Relaxed structures from a DFT study of these cases, among others:
- the (111) surface of PtAl2 (Fm-3m)
- the (221) surface of PtAl2 (Fm-3m)
- the (331) surface of PtAl2 (Fm-3m)
- the (110) surface of PtAl2 (Fm-3m)
- the (211) surface of PtAl2 (Fm-3m)
- the (311) surface of PtAl2 (Fm-3m)
- the (210) surface of PtAl2 (Fm-3m)
- the (100) surface of PtAl2 (Fm-3m)

They can include metastable forms and reference structures, such as a clean host or a free molecule. Learned potentials proposed many of the starting structures, and made any amorphous part.

A slab (10 Al and 5 Pt atoms), relaxed in rev-vdW-DF2 with the first 3 atoms held:
15
Lattice="4.1918 0 0 -2.0959 3.6302 0 0 0 29" pbc="T T F"
Al 0 2.42 12.845
Pt 2.096 1.21 13.701
Al 0 0 14.556
Al 2.097 1.21 6.242
Pt 0.001 0 6.898
Al 0.001 2.42 7.718
Al 0.001 0 9.433
Pt 0 2.42 10.265
Al 2.096 1.21 11.143
Al 2.096 1.211 16.259
Pt 0 0.001 17.137
Al 0.001 2.422 17.969
Al 0.001 0.002 19.683
Pt 0.001 2.422 20.504
Al 2.097 1.212 21.16

A slab (8 Al and 5 Pt atoms), relaxed in rev-vdW-DF2 with the first 3 atoms held:
13
Lattice="4.1918 0 0 -2.0959 3.6302 0 0 0 27" pbc="T T F"
Al 0 2.42 11.99
Pt 2.096 1.21 12.845
Al 0 0 13.701
Pt 4.191 0 6.208
Al 0 2.42 6.833
Al 4.191 0 8.621
Pt 0 2.42 9.432
Al 2.096 1.21 10.272
Al 2.096 1.21 15.418
Pt 0 0 16.259
Al 0 2.42 17.069
Al 4.191 0 18.857
Pt -0.001 2.42 19.483

A slab (10 Al and 4 Pt atoms), relaxed in rev-vdW-DF2 with the first 2 atoms held:
14
Lattice="4.1918 0 0 -2.0959 3.6302 0 0 0 29" pbc="T T F"
Al 2.096 1.21 12.845
Al 0 2.42 14.556
Al 2.084 3.62 6.08
Al 2.094 1.208 7.727
Pt -2.095 3.63 8.586
Al 0 2.419 9.415
Al 0 0 11.155
Pt -0.001 2.42 11.973
Pt 2.096 1.21 15.429
Al 0 0 16.247
Al 2.096 1.21 17.986
Pt 4.191 0 18.815
Al 0 2.419 19.677
Al 2.1 3.621 21.322

A slab (10 Al and 6 Pt atoms), relaxed in rev-vdW-DF2 with the first 2 atoms held:
16
Lattice="4.1918 0 0 0 4.1918 0 0 0 28" pbc="T T F"
Al 2.096 0 13.41
Al 0 2.096 13.41
Pt 0 0 6.174
Al 2.096 0 7.49
Al 0 2.096 7.49
Pt 2.096 2.096 8.945
Al 2.096 0 10.439
Al 0 2.096 10.439
Pt 0 0 11.927
Pt 2.096 2.096 14.894
Al 2.096 0 16.381
Al 0 2.097 16.381
Pt 0 0.001 17.875
Al 2.096 0.001 19.33
Al 0 2.097 19.33
Pt 2.096 2.097 20.646

A slab (12 Al and 5 Pt atoms), relaxed in rev-vdW-DF2 with the first atom held:
17
Lattice="4.1918 0 0 0 4.1918 0 0 0 28" pbc="T T F"
Pt 0 0 13.41
Al 4.184 2.094 6.05
Al 2.096 4.176 6.05
Pt 0.001 0 7.402
Al 2.097 0 8.964
Al 0.001 2.096 8.964
Pt 2.096 2.096 10.442
Al 2.096 0 11.916
Al 0 2.096 11.916
Al 2.096 0.001 14.905
Al 0.001 2.096 14.905
Pt 2.097 2.097 16.379
Al 2.098 0 17.856
Al 0 2.097 17.856
Pt 0.002 0.001 19.419
Al 2.1 0.009 20.77
Al 0.02 2.098 20.77

A slab (14 Al and 7 Pt atoms), relaxed in rev-vdW-DF2 with the first 3 atoms held:
21
Lattice="4.1918 0 0 0 5.9281 0 0 0 26" pbc="T T F"
Al 0 1.482 12.288
Pt 2.096 2.964 12.288
Al 0 4.446 12.288
Pt 0.004 0.001 6.086
Al 2.1 1.412 6.066
Al 2.1 4.518 6.067
Al 0.003 1.477 8.118
Pt 2.099 2.965 8.058
Al 0.003 4.452 8.118
Pt 0.002 0 10.193
Al 2.098 1.487 10.188
Al 2.098 4.442 10.188
Pt 4.191 0 14.382
Al 2.095 1.486 14.387
Al 2.095 4.441 14.388
Al 4.19 1.476 16.458
Pt 2.094 2.963 16.517
Al 4.19 4.451 16.457
Al 2.094 1.41 18.508
Al 2.094 4.516 18.509
Pt 4.19 5.927 18.49

A slab (16 Al and 8 Pt atoms), relaxed in rev-vdW-DF2 with the first 6 atoms held:
24
Lattice="4.1918 0 0 -2.0959 6.9514 0 0 0 27" pbc="T T F"
Al 0 1.264 11.362
Pt 0 3.792 11.809
Al 0 6.319 12.256
Al 2.096 4.424 13.15
Pt 0 0 13.596
Al 0 2.528 14.043
Pt 0.001 0.837 6.71
Al 0.001 6.144 6.793
Al 0 3.37 6.996
Al 2.097 1.818 7.776
Pt 2.096 4.428 7.992
Al 2.096 6.82 8.927
Al 0 4.995 9.578
Pt 2.096 0.625 10.039
Al 2.096 3.179 10.376
Al 2.096 0.613 15.029
Pt 2.096 3.167 15.366
Al 2.096 5.748 15.828
Al 0 3.923 16.479
Pt 0 6.315 17.414
Al 2.095 1.974 17.63
Al 0 0.422 18.409
Al 2.095 4.599 18.612
Pt -0.001 2.955 18.696

A slab (14 Al and 8 Pt atoms), relaxed in rev-vdW-DF2 with the first 6 atoms held:
22
Lattice="4.1918 0 0 -2.0959 6.9514 0 0 0 26" pbc="T T F"
Al 0 1.264 10.915
Pt 0 3.792 11.362
Al 0 6.319 11.809
Al 2.096 4.424 12.703
Pt 0 0 13.15
Al 0 2.528 13.597
Pt 0 1.308 6.142
Al 0 3.7 6.643
Al 2.096 1.847 7.331
Pt 2.096 4.387 7.805
Al 2.096 6.901 8.205
Al 0 5.067 9.154
Pt 2.096 0.634 9.554
Al 2.096 3.164 10.012
Al 2.095 0.628 14.499
Pt 2.096 3.158 14.958
Al 2.095 5.675 15.358
Al -0.001 3.842 16.306
Pt 0 6.355 16.707
Al 2.094 1.944 17.181
Al -0.001 0.092 17.869
Pt -0.002 2.483 18.369

A slab (16 Al and 7 Pt atoms), relaxed in rev-vdW-DF2 with the first 5 atoms held:
23
Lattice="4.1918 0 0 -2.0959 6.9514 0 0 0 27" pbc="T T F"
Al 2.096 3.16 11.362
Al 0 1.264 12.256
Pt 0 3.792 12.703
Al 0 6.319 13.15
Al 2.096 4.424 14.043
Al 2.097 0.352 6.323
Al 2.097 5.617 6.946
Pt 0.001 1.177 7.36
Al 0.001 3.702 7.755
Al 2.097 1.872 8.708
Pt 2.097 4.385 9.088
Al 2.096 6.922 9.605
Al 0 5.031 10.453
Pt 2.096 0.623 10.931
Pt 0 0.009 14.475
Al -0.001 2.552 14.952
Al 2.095 0.661 15.801
Pt 2.095 3.198 16.318
Al 2.095 5.711 16.698
Al -0.001 3.88 17.65
Pt -0.001 6.406 18.046
Al 2.095 1.966 18.459
Al -0.001 0.28 19.083

A slab (20 Al and 10 Pt atoms), relaxed in rev-vdW-DF2 with the first 6 atoms held:
30
Lattice="4.1918 0 0 -2.0959 9.1359 0 0 0 26" pbc="T T F"
Al 0 4.808 11.44
Pt 2.096 6.251 11.78
Al 0 7.693 12.12
Al 2.096 1.442 12.8
Pt 0 2.885 13.14
Al 2.096 4.327 13.48
Al -0.002 0.118 6.208
Pt 2.094 1.484 6.424
Al -0.002 2.891 6.696
Al -0.001 5.855 7.472
Pt 2.095 7.245 7.72
Al 0 8.678 8.053
Al 2.095 2.408 8.748
Pt 0 3.855 9.035
Al 2.096 5.299 9.414
Al 2.096 8.176 10.081
Pt 2.095 0.48 10.416
Al -0.001 1.93 10.754
Al 2.096 7.207 14.166
Pt 0 8.656 14.504
Al 0 0.961 14.838
Al 0 3.838 15.505
Pt 2.096 5.282 15.885
Al 0 6.728 16.172
Al 2.096 0.458 16.867
Pt 0 1.891 17.199
Al 2.097 3.281 17.447
Al 2.096 6.246 18.225
Pt 0.001 7.653 18.495
Al 2.097 9.019 18.713

A slab (18 Al and 10 Pt atoms), relaxed in rev-vdW-DF2 with the first 6 atoms held:
28
Lattice="4.1918 0 0 -2.0959 9.1359 0 0 0 26" pbc="T T F"
Al 0 4.808 11.1
Pt 2.096 6.251 11.44
Al 0 7.693 11.78
Al 2.096 1.442 12.46
Pt 0 2.885 12.8
Al 2.096 4.327 13.14
Pt 2.093 1.392 6.177
Al -0.003 2.552 6.53
Al -0.002 5.88 7.161
Pt 2.094 7.241 7.435
Al -0.002 8.657 7.717
Al 2.094 2.419 8.446
Pt -0.002 3.872 8.67
Al 2.094 5.31 9.069
Al 2.095 8.187 9.763
Pt 2.095 0.483 10.086
Al -0.001 1.944 10.413
Al 2.097 7.192 13.827
Pt 0.001 8.653 14.154
Al 0.001 0.949 14.477
Al 0.002 3.826 15.171
Pt 2.098 5.264 15.57
Al 0.002 6.717 15.794
Al 2.097 0.479 16.522
Pt 0.002 1.895 16.806
Al 2.098 3.257 17.08
Al 2.099 6.584 17.71
Pt 0.003 7.744 18.062

A slab (20 Al and 9 Pt atoms), relaxed in rev-vdW-DF2 with the first 7 atoms held:
29
Lattice="4.1918 0 0 -2.0959 9.1359 0 0 0 26" pbc="T T F"
Pt 2.096 0.481 11.1
Al 0 1.923 11.44
Al 0 4.808 12.12
Pt 2.096 6.251 12.46
Al 0 7.693 12.8
Al 2.096 1.442 13.48
Pt 0 2.885 13.82
Al -0.002 0.279 6.944
Al 2.093 4.739 6.903
Pt 2.094 1.721 7.127
Al -0.002 3.076 7.341
Al -0.002 5.884 8.155
Pt 2.094 7.227 8.237
Al -0.002 8.722 8.666
Al 2.095 2.443 9.509
Pt -0.001 3.881 9.78
Al 2.094 5.349 10.098
Al 2.096 8.168 10.675
Al 2.096 4.334 14.245
Al 2.098 7.153 14.822
Pt 0.001 8.621 15.141
Al 0.001 0.923 15.411
Al 0.002 3.78 16.254
Pt 2.098 5.275 16.683
Al 0.002 6.617 16.765
Al 2.098 0.29 17.579
Pt 0.002 1.645 17.793
Al 2.098 3.087 17.977
Al 2.098 7.763 18.017

A slab (20 Al and 11 Pt atoms), relaxed in rev-vdW-DF2 with the first 7 atoms held:
31
Lattice="5.9281 0 0 -2.9641 6.6279 0 0 0 27" pbc="T T F"
Pt 0 1.326 11.302
Al -1.482 3.314 11.965
Al 1.482 3.314 11.965
Pt 0 5.302 12.628
Al 1.482 0.663 13.291
Al 4.446 0.663 13.291
Pt 2.964 2.651 13.953
Pt 2.964 5.381 6.152
Al 1.406 0.667 6.757
Al 4.521 0.668 6.757
Pt 0 2.628 7.415
Al -1.489 4.597 7.979
Al 1.488 4.597 7.978
Pt 0 6.623 8.596
Al 1.481 1.993 9.341
Al 4.446 1.992 9.341
Pt 2.964 3.976 9.978
Al -1.477 5.966 10.622
Al 1.476 5.967 10.623
Al -1.476 4.638 14.633
Al 1.477 4.639 14.634
Pt 0 0.001 15.277
Al 1.483 1.984 15.915
Al 4.446 1.985 15.915
Pt 0.001 3.982 16.66
Al -1.487 6.009 17.277
Al 1.489 6.008 17.277
Pt 2.964 1.35 17.841
Al 1.559 3.311 18.499
Al 4.372 3.309 18.5
Pt 2.965 5.224 19.104

A slab (22 Al and 10 Pt atoms), relaxed in rev-vdW-DF2 with the first 8 atoms held:
32
Lattice="5.9281 0 0 -2.9641 6.6279 0 0 0 27" pbc="T T F"
Al -1.482 5.965 11.302
Al 1.482 5.965 11.302
Pt 0 1.326 11.965
Al -1.482 3.314 12.628
Al 1.482 3.314 12.628
Pt 0 5.302 13.291
Al 1.482 0.663 13.953
Al 4.446 0.663 13.953
Al 1.587 3.331 6.128
Al 4.35 3.34 6.125
Pt 2.964 5.285 6.761
Al 1.494 0.614 7.322
Al 4.434 0.616 7.322
Pt 0 2.624 7.899
Al -1.479 4.624 8.697
Al 1.479 4.625 8.698
Pt 0 6.617 9.301
Al 1.474 1.984 9.96
Al 4.455 1.986 9.96
Pt 2.964 3.969 10.658
Pt 2.964 2.659 14.598
Al -1.473 4.644 15.296
Al 1.474 4.641 15.296
Pt -0.001 0.011 15.955
Al 1.478 2.004 16.558
Al 4.449 2.003 16.558
Pt 0 4.004 17.356
Al -1.495 6.012 17.933
Al 1.493 6.014 17.934
Pt 2.962 1.343 18.495
Al 1.577 3.288 19.132
Al 4.34 3.297 19.126

A slab (22 Al and 11 Pt atoms), relaxed in rev-vdW-DF2 with the first 9 atoms held:
33
Lattice="4.1918 0 0 0 10.2678 0 0 0 26" pbc="T T F"
Pt 0 0 10.84
Al 0 2.567 10.84
Al 0 7.701 10.84
Al 2.096 0.856 12.05
Pt 2.096 3.423 12.05
Al 2.096 5.99 12.05
Al 0 4.278 13.261
Pt 0 6.845 13.261
Al 0 9.412 13.261
Pt 0 6.395 6.319
Al 0 8.991 6.288
Al 2.096 4.82 6.656
Al 2.096 7.509 7.198
Pt 2.096 10.023 7.217
Al 2.096 2.235 7.341
Pt 0 3.402 8.241
Al 0 0.769 8.397
Al 0 5.892 8.684
Al 2.096 4.166 9.64
Pt 2.096 6.806 9.667
Al 2.096 9.375 9.657
Pt 2.096 0.039 14.434
Al 2.096 7.738 14.444
Al 2.096 2.679 14.46
Al 0 0.953 15.416
Al 0 6.076 15.704
Pt 0 3.443 15.86
Al 2.096 4.61 16.76
Pt 2.096 7.09 16.883
Al 2.095 9.605 16.903
Al 2.095 2.026 17.445
Pt 4.191 0.45 17.781
Al 4.191 8.122 17.813

A slab (26 Al and 14 Pt atoms), relaxed in rev-vdW-DF2 with the first 8 atoms held:
40
Lattice="4.1918 0 0 0 12.5755 0 0 0 26" pbc="T T F"
Al 2.096 4.192 11.434
Al 0 10.48 11.434
Pt 0 5.589 11.928
Al 0 0.699 12.422
Al 2.096 6.986 12.422
Pt 2.096 2.096 12.916
Al 0 3.493 13.41
Al 2.096 9.781 13.41
Pt 0 1.335 6.156
Al 2.096 2.44 6.646
Al 0 9.174 6.691
Pt 2.096 10.512 7.049
Al 0 11.893 7.492
Al 2.096 5.684 7.693
Pt 0 7.037 8.013
Al 0 2.09 8.534
Al 2.096 8.433 8.478
Pt 2.096 3.492 8.929
Al 0 4.882 9.464
Al 2.096 11.188 9.475
Pt 0 12.568 9.953
Al 2.096 1.398 10.45
Al 0 7.687 10.453
Pt 2.096 9.08 10.936
Pt 0 11.181 13.908
Al 0 6.287 14.395
Al 2.096 12.574 14.391
Pt 2.096 7.692 14.891
Al 2.096 2.803 15.381
Al 0 9.073 15.37
Pt 0 4.193 15.915
Al 2.096 5.595 16.311
Al 0 11.828 16.366
Pt 2.096 0.648 16.831
Al 0 2.001 17.151
Al 2.096 8.368 17.353
Pt 4.191 9.748 17.795
Al 4.191 5.245 18.198
Al 2.096 11.087 18.153
Pt 2.095 6.351 18.689

A slab (28 Al and 13 Pt atoms), relaxed in rev-vdW-DF2 with the first 7 atoms held:
41
Lattice="4.1918 0 0 0 12.5755 0 0 0 26" pbc="T T F"
Pt 2.096 9.082 11.434
Al 2.096 4.192 11.928
Al 0 10.48 11.928
Pt 0 5.589 12.422
Al 0 0.699 12.916
Al 2.096 6.986 12.916
Pt 2.096 2.096 13.41
Al 2.096 0.322 6.328
Pt 0 1.742 6.613
Al 0 4.704 6.696
Al 2.096 3.045 6.977
Al 0 9.237 7.252
Pt 2.096 10.623 7.489
Al 0 12.03 7.912
Al 2.096 5.644 8.1
Pt 0 6.942 8.334
Al 2.096 8.391 8.924
Al 0 2.116 9.078
Pt 2.096 3.492 9.517
Al 2.096 11.166 9.938
Al 0 4.911 9.993
Pt 0 12.547 10.419
Al 0 7.676 10.856
Al 2.096 1.37 10.971
Al 2.095 9.809 13.873
Al 0 3.502 13.989
Pt 4.191 11.207 14.425
Al 2.095 0.013 14.906
Al 4.191 6.267 14.851
Pt 2.095 7.687 15.327
Al 4.191 9.063 15.767
Al 2.095 2.788 15.92
Pt 4.191 4.236 16.511
Al 2.095 5.534 16.744
Al 4.191 11.724 16.932
Pt 2.095 0.555 17.355
Al 4.191 1.941 17.591
Al 2.095 8.133 17.867
Al 4.191 6.475 18.149
Pt 4.19 9.437 18.232
Al 2.095 10.857 18.516

A slab (28 Al and 14 Pt atoms), relaxed in rev-vdW-DF2 with the first 6 atoms held:
42
Lattice="5.9281 0 0 0 9.3732 0 0 0 26" pbc="T T F"
Pt 0 0 11.624
Al 1.482 4.687 11.624
Al 4.446 4.687 11.624
Al 1.482 1.875 12.561
Al 4.446 1.875 12.561
Pt 2.964 6.561 12.561
Al 4.366 2.847 6.097
Al 1.536 2.873 6.089
Pt 0.002 7.533 6.162
Pt 2.963 4.655 7.011
Al 1.474 9.33 6.975
Al 4.455 9.328 6.973
Pt 0 1.861 7.773
Al 1.485 6.526 7.875
Al 4.444 6.526 7.874
Al 1.484 3.739 8.843
Al 4.444 3.74 8.842
Pt 2.965 8.432 8.782
Al 1.466 0.937 9.739
Al 4.462 0.937 9.738
Pt 0 5.61 9.745
Pt 2.964 2.797 10.689
Al 1.485 7.497 10.68
Al 4.443 7.497 10.68
Pt 0 3.765 13.496
Al 1.479 8.438 13.505
Al 4.449 8.437 13.505
Pt 2.964 0.951 14.441
Al 1.498 5.624 14.447
Al 4.43 5.624 14.447
Al 1.48 2.823 15.342
Al 4.448 2.821 15.343
Pt 5.927 7.503 15.403
Al 1.479 0.035 16.31
Al 4.448 0.036 16.312
Pt 2.964 4.7 16.412
Pt 0.001 1.906 17.174
Al 1.49 6.604 17.211
Al 4.437 6.607 17.212
Pt 2.962 8.402 18.023
Al 1.427 3.691 18.096
Al 4.525 3.713 18.088
